Relaxed structures from a DFT study of an adlayer of atomic Al on Al/Sc-terminated Al3Sc(111)

They can include metastable forms and reference structures, such as a clean host or a free molecule. Learned potentials proposed many of the starting structures, and made any amorphous part.

A slab (48 Al and 16 Sc atoms), relaxed in rev-vdW-DF2 with the first 32 atoms held:
64
Lattice="11.5808 0 0 -5.7904 10.0292 0 0 0 25" pbc="T T F"
Sc 0 0 6
Al 2.895 0 6
Sc 5.79 0 6
Al 8.686 0 6
Al -1.448 2.507 6
Al 1.448 2.507 6
Al 4.343 2.507 6
Al 7.238 2.507 6
Sc -2.895 5.015 6
Al 0 5.015 6
Sc 2.895 5.015 6
Al 5.79 5.015 6
Al -4.343 7.522 6
Al -1.448 7.522 6
Al 1.448 7.522 6
Al 4.343 7.522 6
Al 1.448 0.836 8.364
Al 4.343 0.836 8.364
Al 7.238 0.836 8.364
Al 10.133 0.836 8.364
Sc 0 3.343 8.364
Al 2.895 3.343 8.364
Sc 5.79 3.343 8.364
Al 8.686 3.343 8.364
Al -1.448 5.85 8.364
Al 1.448 5.85 8.364
Al 4.343 5.85 8.364
Al 7.238 5.85 8.364
Sc -2.895 8.358 8.364
Al 0 8.358 8.364
Sc 2.895 8.358 8.364
Al 5.79 8.358 8.364
Sc 2.892 1.674 10.722
Sc 8.682 1.674 10.722
Sc -0.004 6.688 10.721
Sc 5.787 6.689 10.722
Al -0.003 1.708 10.773
Al 5.788 1.707 10.772
Al -1.427 4.167 10.766
Al 1.416 4.163 10.771
Al 4.364 4.167 10.767
Al 7.206 4.164 10.773
Al -2.898 6.722 10.771
Al 2.893 6.721 10.771
Al -4.322 9.182 10.767
Al -1.48 9.178 10.772
Al 1.468 9.182 10.766
Al 4.31 9.178 10.773
Sc 5.789 0.001 13.059
Sc 11.579 0.001 13.059
Sc -2.895 5.016 13.059
Sc 2.895 5.015 13.059
Al -1.427 2.526 13.239
Al 4.364 2.527 13.239
Al -0.006 4.987 13.239
Al 5.785 4.987 13.239
Al -4.322 7.542 13.239
Al 1.468 7.542 13.239
Al -2.902 10.002 13.239
Al 2.889 10.002 13.239
Al 1.432 2.516 13.256
Al 7.222 2.518 13.256
Al -1.463 7.532 13.256
Al 4.327 7.531 13.256
